Relaxed structures from a DFT study of these cases:
- a 2-atom Ag cluster on θ-TaN(0001), with a full layer of NH in the places of the next N
- a single Ag adatom on θ-TaN(0001), with a full layer of NH in the places of the next N
- a 3-atom Ag cluster on θ-TaN(0001), with a full layer of NH in the places of the next N
- a 4-atom Ag cluster on θ-TaN(0001), with a full layer of NH in the places of the next N
- a 5-atom Ag cluster on θ-TaN(0001), with a full layer of NH in the places of the next N
- a 6-atom Ag cluster on θ-TaN(0001), with a full layer of NH in the places of the next N

They can include metastable forms and reference structures, such as a clean host or a free molecule. Learned potentials proposed many of the starting structures, and made any amorphous part.

A slab (Ag2H12N48Ta48), relaxed in PBEsol with the first 36 atoms held:
110
Lattice="10.1499 0 0 -5.0749 8.79 0 0 0 29.4" pbc="T T F"
Ta 0 0 2
Ta 5.075 0 2
Ta 2.537 1.465 2
Ta 7.612 1.465 2
Ta 0 2.93 2
Ta 5.075 2.93 2
Ta -2.538 4.395 2
Ta 2.537 4.395 2
Ta 0 5.86 2
Ta 5.075 5.86 2
Ta -2.538 7.325 2
Ta 2.537 7.325 2
N 3.383 0 3.44
N 8.458 0 3.44
N 0.846 1.465 3.44
N 5.921 1.465 3.44
N -1.692 2.93 3.44
N 3.383 2.93 3.44
N 0.846 4.395 3.44
N 5.921 4.395 3.44
N -1.692 5.86 3.44
N 3.383 5.86 3.44
N -4.229 7.325 3.44
N 0.846 7.325 3.44
Ta 0 0 4.88
Ta 5.075 0 4.88
Ta 2.537 1.465 4.88
Ta 7.612 1.465 4.88
Ta 0 2.93 4.88
Ta 5.075 2.93 4.88
Ta -2.538 4.395 4.88
Ta 2.537 4.395 4.88
Ta 0 5.86 4.88
Ta 5.075 5.86 4.88
Ta -2.538 7.325 4.88
Ta 2.537 7.325 4.88
N 3.383 -0.001 6.309
N 8.458 0.001 6.308
N 0.846 1.465 6.308
N 5.921 1.464 6.309
N -1.692 2.93 6.308
N 3.384 2.929 6.308
N 0.845 4.395 6.307
N 5.921 4.395 6.308
N -1.693 5.86 6.308
N 3.384 5.861 6.307
N -4.229 7.326 6.308
N 0.845 7.325 6.308
Ta 0 0 7.758
Ta 5.075 0 7.759
Ta 2.538 1.464 7.758
Ta 7.612 1.466 7.759
Ta -0.001 2.93 7.758
Ta 5.075 2.929 7.758
Ta -2.538 4.395 7.759
Ta 2.538 4.395 7.755
Ta -0.002 5.86 7.757
Ta 5.076 5.86 7.757
Ta -2.538 7.325 7.759
Ta 2.537 7.326 7.757
N 3.384 0 9.159
N 8.458 0 9.157
N 0.847 1.467 9.158
N 5.921 1.464 9.158
N -1.691 2.931 9.159
N 3.382 2.932 9.153
N 0.847 4.395 9.154
N 5.918 4.396 9.156
N -1.693 5.86 9.158
N 3.383 5.86 9.154
N 0.848 7.323 9.155
N 5.919 7.325 9.158
Ta 0 0.002 10.613
Ta 2.539 1.464 10.618
Ta 7.612 1.466 10.615
Ta 0 2.931 10.614
Ta 5.074 2.928 10.614
Ta 2.538 4.393 10.604
Ta 7.608 4.397 10.618
Ta 0 5.859 10.611
Ta 5.074 5.86 10.611
Ta -2.539 7.324 10.616
Ta 2.538 7.326 10.61
Ta 0.001 8.788 10.619
N 8.46 0.001 11.841
N 0.846 1.463 11.843
N 5.921 1.463 11.845
N 3.389 2.926 11.841
N 8.457 2.93 11.844
N 0.843 4.398 11.835
N 5.916 4.388 11.845
N -1.693 5.858 11.844
N 3.382 5.861 11.83
N -4.231 7.327 11.842
N 0.843 7.32 11.844
N -1.692 8.786 11.846
H 3.382 0.002 12.867
H 0.852 1.476 12.863
H 5.915 1.465 12.866
H -1.679 2.937 12.865
H 3.361 2.964 12.879
H 0.899 4.418 12.865
H 5.884 4.389 12.868
H 3.333 5.826 12.859
H -1.673 5.851 12.866
H 0.869 7.285 12.875
H 5.9 7.316 12.862
H 3.384 8.774 12.861
Ag 3.395 4.177 14.818
Ag 1.421 5.794 14.836

A slab (Ag2H12N48Ta48, net moment 1.1 μB), relaxed in r2SCAN+rVV10 with the first 36 atoms held:
110
Lattice="10.1499 0 0 -5.0749 8.79 0 0 0 29.4" pbc="T T F"
Ta 0 0 2
Ta 5.075 0 2
Ta 2.537 1.465 2
Ta 7.612 1.465 2
Ta 0 2.93 2
Ta 5.075 2.93 2
Ta -2.538 4.395 2
Ta 2.537 4.395 2
Ta 0 5.86 2
Ta 5.075 5.86 2
Ta -2.538 7.325 2
Ta 2.537 7.325 2
N 3.383 0 3.44
N 8.458 0 3.44
N 0.846 1.465 3.44
N 5.921 1.465 3.44
N -1.692 2.93 3.44
N 3.383 2.93 3.44
N 0.846 4.395 3.44
N 5.921 4.395 3.44
N -1.692 5.86 3.44
N 3.383 5.86 3.44
N -4.229 7.325 3.44
N 0.846 7.325 3.44
Ta 0 0 4.88
Ta 5.075 0 4.88
Ta 2.537 1.465 4.88
Ta 7.612 1.465 4.88
Ta 0 2.93 4.88
Ta 5.075 2.93 4.88
Ta -2.538 4.395 4.88
Ta 2.537 4.395 4.88
Ta 0 5.86 4.88
Ta 5.075 5.86 4.88
Ta -2.538 7.325 4.88
Ta 2.537 7.325 4.88
N 3.383 -0.001 6.314
N 8.458 0.001 6.315
N 0.846 1.465 6.314
N 5.92 1.465 6.314
N -1.692 2.93 6.314
N 3.383 2.93 6.315
N 0.845 4.395 6.314
N 5.921 4.395 6.314
N -1.692 5.86 6.316
N 3.383 5.86 6.313
N -4.229 7.325 6.314
N 0.845 7.325 6.314
Ta 0 -0.001 7.769
Ta 5.074 0 7.77
Ta 2.537 1.464 7.768
Ta 7.612 1.465 7.77
Ta -0.001 2.93 7.769
Ta 5.075 2.93 7.77
Ta -2.537 4.395 7.77
Ta 2.537 4.395 7.768
Ta 0 5.86 7.77
Ta 5.076 5.86 7.769
Ta -2.537 7.325 7.77
Ta 2.537 7.325 7.768
N 3.388 -0.001 9.174
N 8.457 0 9.172
N 0.843 1.47 9.173
N 5.918 1.46 9.175
N -1.687 2.93 9.174
N 3.382 2.932 9.17
N 0.844 4.389 9.173
N 5.917 4.4 9.174
N -1.69 5.86 9.175
N 3.39 5.86 9.171
N 0.843 7.329 9.172
N 5.917 7.32 9.174
Ta 10.135 0.002 10.637
Ta 2.544 1.475 10.634
Ta 7.619 1.453 10.639
Ta -0.001 2.929 10.638
Ta 5.06 2.929 10.641
Ta -2.532 4.408 10.64
Ta 2.546 4.381 10.634
Ta -0.015 5.86 10.643
Ta 5.077 5.861 10.638
Ta -2.53 7.312 10.64
Ta 2.545 7.34 10.632
Ta 0 8.789 10.642
N 3.371 5.866 11.849
N 3.371 0.001 11.868
N 8.459 0 11.867
N 0.854 1.457 11.865
N 5.925 1.473 11.871
N 3.385 2.922 11.867
N 8.444 2.932 11.868
N 0.85 4.404 11.861
N 5.924 4.382 11.869
N -1.694 5.858 11.872
N -4.224 7.339 11.867
N 0.853 7.314 11.87
H 3.348 0.015 12.881
H 0.865 1.447 12.878
H 5.932 1.494 12.883
H 3.341 2.906 12.888
H 8.437 2.929 12.881
H 0.891 4.385 12.879
H 5.939 4.373 12.884
H -1.685 5.852 12.885
H 3.336 5.881 12.867
H 0.874 7.332 12.89
H -4.222 7.353 12.879
H 3.382 8.772 12.879
Ag 3.496 4.254 14.796
Ag 1.477 5.824 14.777

A slab (Ag2H12N48Ta48), relaxed in RPBE with the first 36 atoms held:
110
Lattice="10.1499 0 0 -5.0749 8.79 0 0 0 29.4" pbc="T T F"
Ta 0 0 2
Ta 5.075 0 2
Ta 2.537 1.465 2
Ta 7.612 1.465 2
Ta 0 2.93 2
Ta 5.075 2.93 2
Ta -2.538 4.395 2
Ta 2.537 4.395 2
Ta 0 5.86 2
Ta 5.075 5.86 2
Ta -2.538 7.325 2
Ta 2.537 7.325 2
N 3.383 0 3.44
N 8.458 0 3.44
N 0.846 1.465 3.44
N 5.921 1.465 3.44
N -1.692 2.93 3.44
N 3.383 2.93 3.44
N 0.846 4.395 3.44
N 5.921 4.395 3.44
N -1.692 5.86 3.44
N 3.383 5.86 3.44
N -4.229 7.325 3.44
N 0.846 7.325 3.44
Ta 0 0 4.88
Ta 5.075 0 4.88
Ta 2.537 1.465 4.88
Ta 7.612 1.465 4.88
Ta 0 2.93 4.88
Ta 5.075 2.93 4.88
Ta -2.538 4.395 4.88
Ta 2.537 4.395 4.88
Ta 0 5.86 4.88
Ta 5.075 5.86 4.88
Ta -2.538 7.325 4.88
Ta 2.537 7.325 4.88
N 3.383 0 6.335
N 8.458 0.001 6.335
N 0.846 1.465 6.335
N 5.921 1.465 6.335
N -1.692 2.93 6.335
N 3.383 2.929 6.335
N 0.845 4.395 6.335
N 5.921 4.395 6.335
N -1.692 5.86 6.335
N 3.383 5.861 6.335
N -4.229 7.325 6.335
N 0.845 7.325 6.335
Ta 0 0 7.814
Ta 5.074 0.001 7.814
Ta 2.537 1.464 7.814
Ta 7.612 1.465 7.814
Ta 0 2.93 7.814
Ta 5.075 2.93 7.814
Ta -2.537 4.395 7.814
Ta 2.538 4.395 7.814
Ta 0 5.86 7.814
Ta 5.075 5.86 7.814
Ta -2.537 7.325 7.814
Ta 2.537 7.326 7.814
N 3.383 0 9.24
N 8.458 0 9.24
N 0.846 1.465 9.24
N 5.92 1.465 9.241
N -1.691 2.93 9.24
N 3.383 2.931 9.239
N 0.846 4.395 9.239
N 5.92 4.395 9.24
N -1.691 5.86 9.24
N 3.383 5.86 9.239
N -4.23 7.325 9.24
N 0.846 7.325 9.239
Ta -0.001 0.001 10.725
Ta 5.075 -0.001 10.728
Ta 2.538 1.465 10.726
Ta 7.612 1.465 10.727
Ta 0 2.93 10.725
Ta 5.074 2.93 10.728
Ta -2.538 4.396 10.726
Ta 2.538 4.395 10.721
Ta 0.001 5.86 10.725
Ta 5.075 5.86 10.726
Ta -2.537 7.325 10.727
Ta 2.537 7.326 10.723
N 3.382 -0.001 11.984
N 0.847 1.464 11.981
N 5.921 1.465 11.984
N -1.692 2.929 11.982
N 3.382 2.929 11.982
N 0.846 4.395 11.977
N 5.922 4.394 11.982
N -1.691 5.859 11.983
N 3.383 5.861 11.977
N -4.229 7.326 11.982
N 0.846 7.326 11.982
N 3.383 8.789 11.982
H 3.382 0.003 13.002
H 0.845 1.464 12.999
H 5.918 1.467 13.002
H -1.685 2.931 13
H 3.366 2.95 13.002
H 0.863 4.397 12.997
H 5.924 4.396 13
H -1.679 5.855 13.001
H 3.368 5.851 12.996
H 0.85 7.322 13.004
H 5.918 7.326 13
H 3.383 8.779 13
Ag 1.373 6.072 15.748
Ag 2.781 3.901 16.15

A slab (Ag2H12N48Ta48, net moment 0.5 μB), relaxed in r2SCAN+rVV10 with the first 36 atoms held:
110
Lattice="10.1499 0 0 -5.0749 8.79 0 0 0 29.4" pbc="T T F"
Ta 0 0 2
Ta 5.075 0 2
Ta 2.537 1.465 2
Ta 7.612 1.465 2
Ta 0 2.93 2
Ta 5.075 2.93 2
Ta -2.538 4.395 2
Ta 2.537 4.395 2
Ta 0 5.86 2
Ta 5.075 5.86 2
Ta -2.538 7.325 2
Ta 2.537 7.325 2
N 3.383 0 3.44
N 8.458 0 3.44
N 0.846 1.465 3.44
N 5.921 1.465 3.44
N -1.692 2.93 3.44
N 3.383 2.93 3.44
N 0.846 4.395 3.44
N 5.921 4.395 3.44
N -1.692 5.86 3.44
N 3.383 5.86 3.44
N -4.229 7.325 3.44
N 0.846 7.325 3.44
Ta 0 0 4.88
Ta 5.075 0 4.88
Ta 2.537 1.465 4.88
Ta 7.612 1.465 4.88
Ta 0 2.93 4.88
Ta 5.075 2.93 4.88
Ta -2.538 4.395 4.88
Ta 2.537 4.395 4.88
Ta 0 5.86 4.88
Ta 5.075 5.86 4.88
Ta -2.538 7.325 4.88
Ta 2.537 7.325 4.88
N 3.382 0 6.314
N 8.459 0 6.316
N 0.845 1.464 6.316
N 5.921 1.466 6.314
N -1.692 2.93 6.315
N 3.382 2.932 6.316
N 0.847 4.395 6.316
N 5.921 4.395 6.316
N -1.692 5.859 6.316
N 3.383 5.859 6.316
N -4.229 7.325 6.315
N 0.845 7.326 6.315
Ta 5.073 0.003 7.768
Ta 2.537 1.468 7.768
Ta 7.612 1.464 7.768
Ta 0.002 2.929 7.769
Ta 5.072 2.931 7.768
Ta -2.535 4.395 7.769
Ta 2.537 4.396 7.777
Ta 0.003 5.861 7.769
Ta 5.074 5.858 7.769
Ta -2.537 7.324 7.768
Ta 2.535 7.323 7.768
Ta 5.074 8.788 7.769
N 3.383 0.001 9.172
N 8.456 0.002 9.172
N 0.84 1.466 9.17
N 5.92 1.465 9.172
N -1.686 2.924 9.175
N 3.38 2.936 9.181
N 0.853 4.393 9.184
N 5.923 4.4 9.17
N -1.693 5.863 9.172
N 3.381 5.853 9.184
N 0.843 7.329 9.168
N 5.922 7.317 9.175
Ta 5.069 0.01 10.639
Ta 10.139 -0.001 10.639
Ta 7.616 1.446 10.637
Ta 2.539 1.483 10.63
Ta 0.014 2.908 10.636
Ta 5.058 2.937 10.63
Ta -2.533 4.404 10.639
Ta 5.086 5.837 10.636
Ta 0.015 5.882 10.633
Ta -2.524 7.312 10.637
Ta 2.51 7.323 10.633
Ta 2.534 4.4 10.681
N 3.366 0.003 11.866
N 0.852 1.44 11.86
N 5.926 1.481 11.866
N 3.402 2.897 11.891
N 8.453 2.933 11.863
N 0.78 4.396 11.89
N 5.939 4.377 11.86
N -1.687 5.845 11.863
N 3.415 5.917 11.89
N -4.23 7.331 11.863
N 0.837 7.34 11.868
N 3.394 8.779 11.863
H 3.337 -0.001 12.879
H 8.485 -0.001 12.875
H 0.86 1.445 12.873
H 5.945 1.505 12.879
H 3.551 2.639 12.865
H 8.44 2.942 12.877
H 0.487 4.394 12.866
H 5.931 4.373 12.873
H -1.704 5.837 12.875
H 3.563 6.17 12.866
H -4.23 7.347 12.877
H 0.857 7.305 12.88
Ag 2.527 4.414 13.831
Ag 2.538 4.391 16.365

A slab (Ag2H12N48Ta48), relaxed in RPBE with the first 36 atoms held:
110
Lattice="10.1499 0 0 -5.0749 8.79 0 0 0 29.4" pbc="T T F"
Ta 0 0 2
Ta 5.075 0 2
Ta 2.537 1.465 2
Ta 7.612 1.465 2
Ta 0 2.93 2
Ta 5.075 2.93 2
Ta -2.538 4.395 2
Ta 2.537 4.395 2
Ta 0 5.86 2
Ta 5.075 5.86 2
Ta -2.538 7.325 2
Ta 2.537 7.325 2
N 3.383 0 3.44
N 8.458 0 3.44
N 0.846 1.465 3.44
N 5.921 1.465 3.44
N -1.692 2.93 3.44
N 3.383 2.93 3.44
N 0.846 4.395 3.44
N 5.921 4.395 3.44
N -1.692 5.86 3.44
N 3.383 5.86 3.44
N -4.229 7.325 3.44
N 0.846 7.325 3.44
Ta 0 0 4.88
Ta 5.075 0 4.88
Ta 2.537 1.465 4.88
Ta 7.612 1.465 4.88
Ta 0 2.93 4.88
Ta 5.075 2.93 4.88
Ta -2.538 4.395 4.88
Ta 2.537 4.395 4.88
Ta 0 5.86 4.88
Ta 5.075 5.86 4.88
Ta -2.538 7.325 4.88
Ta 2.537 7.325 4.88
N 3.383 0 6.335
N 8.458 0 6.335
N 0.846 1.465 6.335
N 5.92 1.465 6.335
N -1.692 2.93 6.335
N 3.383 2.93 6.335
N 0.846 4.395 6.335
N 5.92 4.395 6.335
N -1.692 5.86 6.335
N 3.383 5.86 6.335
N -4.229 7.325 6.335
N 0.846 7.325 6.335
Ta 0 0 7.814
Ta 5.075 0 7.814
Ta 2.537 1.465 7.814
Ta 7.612 1.465 7.814
Ta 0 2.93 7.814
Ta 5.074 2.93 7.814
Ta -2.538 4.395 7.814
Ta 2.537 4.395 7.815
Ta 0 5.86 7.814
Ta 5.074 5.86 7.814
Ta -2.538 7.325 7.814
Ta 2.537 7.325 7.814
N 3.383 0 9.24
N 8.458 0 9.24
N 0.845 1.465 9.239
N 5.921 1.465 9.24
N -1.692 2.93 9.24
N 3.383 2.931 9.24
N 0.846 4.395 9.239
N 5.921 4.395 9.239
N -1.692 5.86 9.24
N 3.383 5.859 9.24
N -4.229 7.325 9.24
N 0.846 7.325 9.239
Ta 0 0 10.725
Ta 5.075 -0.001 10.725
Ta 2.537 1.465 10.726
Ta 7.612 1.465 10.725
Ta -0.001 2.93 10.726
Ta 5.075 2.93 10.726
Ta -2.538 4.395 10.725
Ta 2.537 4.395 10.732
Ta -0.001 5.86 10.726
Ta 5.075 5.86 10.726
Ta -2.538 7.325 10.725
Ta 2.537 7.325 10.726
N 3.382 0.001 11.982
N 8.457 -0.001 11.982
N 0.845 1.464 11.982
N 5.921 1.466 11.981
N -1.691 2.93 11.982
N 3.385 2.927 11.986
N 0.842 4.395 11.986
N 5.922 4.395 11.982
N -1.691 5.861 11.981
N 3.385 5.863 11.987
N -4.229 7.324 11.982
N 0.845 7.326 11.982
H 3.382 -0.001 12.999
H 8.457 0.001 12.999
H 0.849 1.47 13
H 5.921 1.465 12.999
H -1.692 2.929 12.999
H 3.404 2.894 13.008
H 0.804 4.395 13.008
H 5.915 4.395 13
H -1.692 5.861 12.999
H 3.404 5.896 13.008
H -4.228 7.325 12.999
H 0.849 7.32 13
Ag 2.538 4.396 15.016
Ag 2.539 4.41 17.625

A slab (Ag3H12N48Ta48), relaxed in PBEsol with the first 36 atoms held:
111
Lattice="10.1499 0 0 -5.0749 8.79 0 0 0 29.4" pbc="T T F"
Ta 0 0 2
Ta 5.075 0 2
Ta 2.537 1.465 2
Ta 7.612 1.465 2
Ta 0 2.93 2
Ta 5.075 2.93 2
Ta -2.538 4.395 2
Ta 2.537 4.395 2
Ta 0 5.86 2
Ta 5.075 5.86 2
Ta -2.538 7.325 2
Ta 2.537 7.325 2
N 3.383 0 3.44
N 8.458 0 3.44
N 0.846 1.465 3.44
N 5.921 1.465 3.44
N -1.692 2.93 3.44
N 3.383 2.93 3.44
N 0.846 4.395 3.44
N 5.921 4.395 3.44
N -1.692 5.86 3.44
N 3.383 5.86 3.44
N -4.229 7.325 3.44
N 0.846 7.325 3.44
Ta 0 0 4.88
Ta 5.075 0 4.88
Ta 2.537 1.465 4.88
Ta 7.612 1.465 4.88
Ta 0 2.93 4.88
Ta 5.075 2.93 4.88
Ta -2.538 4.395 4.88
Ta 2.537 4.395 4.88
Ta 0 5.86 4.88
Ta 5.075 5.86 4.88
Ta -2.538 7.325 4.88
Ta 2.537 7.325 4.88
N 3.384 0 6.309
N 0.846 1.464 6.308
N 5.92 1.464 6.308
N -1.692 2.929 6.307
N 3.381 2.93 6.308
N 0.845 4.396 6.308
N 5.92 4.396 6.307
N -1.692 5.862 6.308
N 3.382 5.861 6.309
N -4.229 7.326 6.309
N 0.847 7.326 6.309
N 3.384 8.789 6.309
Ta 0.001 -0.001 7.76
Ta 5.075 -0.001 7.76
Ta 2.537 1.464 7.759
Ta 7.612 1.464 7.757
Ta 0 2.929 7.755
Ta 5.074 2.929 7.753
Ta -2.538 4.396 7.754
Ta 2.537 4.396 7.758
Ta 0 5.861 7.757
Ta 5.074 5.862 7.757
Ta -2.537 7.326 7.76
Ta 2.538 7.326 7.76
N 5.92 4.395 9.148
N 3.384 0.001 9.161
N 8.459 0.001 9.159
N 0.847 1.465 9.156
N 5.922 1.466 9.153
N 3.381 2.931 9.153
N 8.456 2.931 9.15
N 0.845 4.395 9.152
N -1.693 5.858 9.155
N 3.383 5.858 9.158
N -4.226 7.324 9.158
N 0.848 7.326 9.158
Ta 0.004 0 10.619
Ta 5.08 -0.001 10.62
Ta 2.535 1.464 10.622
Ta 7.61 1.466 10.615
Ta -0.003 2.931 10.604
Ta 5.071 2.93 10.6
Ta 2.534 4.395 10.621
Ta 7.606 4.395 10.607
Ta 0.001 5.859 10.613
Ta 5.076 5.86 10.612
Ta -2.534 7.325 10.621
Ta 2.541 7.325 10.621
N 3.387 0.002 11.846
N 8.462 0.002 11.842
N 0.838 1.469 11.84
N 5.913 1.472 11.835
N -1.69 2.928 11.823
N 3.384 2.931 11.836
N 0.834 4.394 11.834
N 5.912 4.392 11.82
N -1.686 5.855 11.837
N 3.385 5.856 11.843
N 0.845 7.323 11.843
N 5.919 7.325 11.841
H 3.39 0.019 12.867
H 8.452 0.035 12.863
H 0.811 1.528 12.862
H 5.898 1.572 12.858
H -1.654 2.994 12.861
H 3.474 2.964 12.869
H 5.874 4.316 12.859
H 0.756 4.356 12.869
H -1.677 5.761 12.86
H 3.409 5.805 12.865
H 0.83 7.303 12.864
H 5.915 7.294 12.862
Ag 4.623 3.536 14.927
Ag 7.214 3.695 14.906
Ag -0.344 3.847 14.919

A slab (Ag3H12N48Ta48), relaxed in PBEsol with the first 36 atoms held:
111
Lattice="10.1499 0 0 -5.0749 8.79 0 0 0 29.4" pbc="T T F"
Ta 0 0 2
Ta 5.075 0 2
Ta 2.537 1.465 2
Ta 7.612 1.465 2
Ta 0 2.93 2
Ta 5.075 2.93 2
Ta -2.538 4.395 2
Ta 2.537 4.395 2
Ta 0 5.86 2
Ta 5.075 5.86 2
Ta -2.538 7.325 2
Ta 2.537 7.325 2
N 3.383 0 3.44
N 8.458 0 3.44
N 0.846 1.465 3.44
N 5.921 1.465 3.44
N -1.692 2.93 3.44
N 3.383 2.93 3.44
N 0.846 4.395 3.44
N 5.921 4.395 3.44
N -1.692 5.86 3.44
N 3.383 5.86 3.44
N -4.229 7.325 3.44
N 0.846 7.325 3.44
Ta 0 0 4.88
Ta 5.075 0 4.88
Ta 2.537 1.465 4.88
Ta 7.612 1.465 4.88
Ta 0 2.93 4.88
Ta 5.075 2.93 4.88
Ta -2.538 4.395 4.88
Ta 2.537 4.395 4.88
Ta 0 5.86 4.88
Ta 5.075 5.86 4.88
Ta -2.538 7.325 4.88
Ta 2.537 7.325 4.88
N 3.382 0 6.309
N 8.459 -0.001 6.307
N 0.847 1.464 6.308
N 5.919 1.466 6.307
N -1.691 2.931 6.306
N 3.382 2.93 6.309
N 0.847 4.396 6.308
N 5.919 4.395 6.308
N -1.692 5.861 6.308
N 3.384 5.859 6.309
N -4.229 7.324 6.309
N 0.846 7.326 6.308
Ta 0.001 -0.001 7.758
Ta 5.074 0 7.757
Ta 2.537 1.464 7.76
Ta 7.612 1.465 7.753
Ta 0.001 2.93 7.754
Ta 5.074 2.93 7.759
Ta -2.538 4.396 7.754
Ta 2.538 4.395 7.76
Ta 0 5.861 7.757
Ta 5.074 5.86 7.76
Ta -2.538 7.326 7.76
Ta 2.538 7.324 7.757
N -1.692 2.931 9.146
N 8.458 0.002 9.152
N 0.844 1.463 9.155
N 5.923 1.466 9.152
N 3.383 2.93 9.16
N 0.845 4.397 9.155
N 5.92 4.392 9.155
N -1.69 5.86 9.155
N 3.382 5.858 9.158
N -4.23 7.325 9.16
N 0.846 7.326 9.153
N -1.693 8.788 9.158
Ta 5.077 0.001 10.61
Ta 2.536 1.461 10.619
Ta 7.615 1.47 10.605
Ta 0.001 2.931 10.604
Ta 5.075 2.928 10.619
Ta -2.538 4.396 10.604
Ta 2.537 4.395 10.623
Ta 0.001 5.862 10.619
Ta 5.072 5.857 10.619
Ta -2.538 7.324 10.623
Ta 2.537 7.327 10.61
Ta 5.073 8.789 10.619
N 3.387 0.002 11.842
N 0.845 1.47 11.838
N 5.921 1.462 11.832
N -1.687 2.938 11.812
N 3.381 2.926 11.844
N 0.84 4.395 11.839
N 5.925 4.397 11.838
N -1.689 5.855 11.839
N 3.383 5.864 11.842
N 0.851 7.335 11.834
N 5.918 7.322 11.844
N 3.38 8.789 11.832
H 8.366 0.036 12.862
H 5.998 1.403 12.862
H 0.794 1.506 12.859
H 3.389 2.927 12.866
H -1.658 2.983 12.856
H 0.757 4.372 12.867
H 5.979 4.372 12.859
H -1.665 5.774 12.867
H 3.359 5.895 12.863
H 5.914 7.33 12.865
H 0.885 7.392 12.869
H -1.65 8.787 12.863
Ag 7.926 1.964 14.933
Ag -0.915 4.212 14.897
Ag 1.539 8.518 14.904

A slab (Ag3H12N48Ta48), relaxed in PBEsol with the first 36 atoms held:
111
Lattice="10.1499 0 0 -5.0749 8.79 0 0 0 29.4" pbc="T T F"
Ta 0 0 2
Ta 5.075 0 2
Ta 2.537 1.465 2
Ta 7.612 1.465 2
Ta 0 2.93 2
Ta 5.075 2.93 2
Ta -2.538 4.395 2
Ta 2.537 4.395 2
Ta 0 5.86 2
Ta 5.075 5.86 2
Ta -2.538 7.325 2
Ta 2.537 7.325 2
N 3.383 0 3.44
N 8.458 0 3.44
N 0.846 1.465 3.44
N 5.921 1.465 3.44
N -1.692 2.93 3.44
N 3.383 2.93 3.44
N 0.846 4.395 3.44
N 5.921 4.395 3.44
N -1.692 5.86 3.44
N 3.383 5.86 3.44
N -4.229 7.325 3.44
N 0.846 7.325 3.44
Ta 0 0 4.88
Ta 5.075 0 4.88
Ta 2.537 1.465 4.88
Ta 7.612 1.465 4.88
Ta 0 2.93 4.88
Ta 5.075 2.93 4.88
Ta -2.538 4.395 4.88
Ta 2.537 4.395 4.88
Ta 0 5.86 4.88
Ta 5.075 5.86 4.88
Ta -2.538 7.325 4.88
Ta 2.537 7.325 4.88
N 3.384 0.001 6.307
N 0.845 1.464 6.309
N 5.92 1.466 6.308
N -1.692 2.93 6.307
N 3.383 2.93 6.307
N 0.845 4.394 6.308
N 5.92 4.396 6.309
N -1.691 5.859 6.307
N 3.382 5.862 6.311
N 0.848 7.325 6.31
N 5.92 7.325 6.309
N 3.382 8.788 6.311
Ta 5.078 -0.001 7.756
Ta 2.536 1.464 7.754
Ta 7.611 1.464 7.756
Ta -0.003 2.927 7.756
Ta 5.072 2.933 7.756
Ta 2.536 4.396 7.757
Ta 7.611 4.396 7.754
Ta 0.003 5.86 7.756
Ta 5.073 5.863 7.763
Ta -2.536 7.325 7.753
Ta 2.539 7.325 7.771
Ta 5.074 8.787 7.763
N 0.841 1.456 9.16
N 5.916 1.468 9.152
N 3.378 2.928 9.153
N 8.453 2.932 9.152
N 0.841 4.392 9.152
N 5.916 4.404 9.161
N -1.688 5.863 9.152
N 3.382 5.87 9.178
N -4.22 7.325 9.161
N 0.859 7.325 9.17
N -1.688 8.787 9.153
N 3.382 8.78 9.177
Ta 5.079 0.008 10.606
Ta 2.535 1.458 10.608
Ta 7.599 1.47 10.598
Ta -0.006 2.923 10.613
Ta 5.069 2.936 10.613
Ta -2.54 4.401 10.608
Ta 2.525 4.39 10.599
Ta 0.005 5.852 10.606
Ta 5.089 5.868 10.629
Ta -2.518 7.325 10.599
Ta -5.061 8.782 10.627
Ta 2.537 7.325 10.675
N 3.387 0.001 11.849
N 0.849 1.474 11.848
N 5.913 1.473 11.839
N 3.38 2.927 11.838
N 8.455 2.93 11.839
N 0.838 4.385 11.838
N 5.924 4.384 11.848
N -1.688 5.857 11.848
N 8.471 0.067 11.862
N 3.395 5.794 11.863
N 0.766 7.325 11.928
N 5.9 7.326 11.954
H -3.413 7.333 12.587
H 0.175 7.323 12.778
H 3.401 0.063 12.87
H 8.553 0.328 12.852
H 0.857 1.476 12.87
H 5.929 1.461 12.861
H 3.375 2.916 12.859
H 8.448 2.932 12.86
H 0.85 4.392 12.86
H 5.935 4.376 12.869
H 3.468 5.536 12.854
H -1.676 5.794 12.869
Ag 2.169 7.341 13.707
Ag 4.846 7.325 13.881
Ag 3.357 7.388 16.031
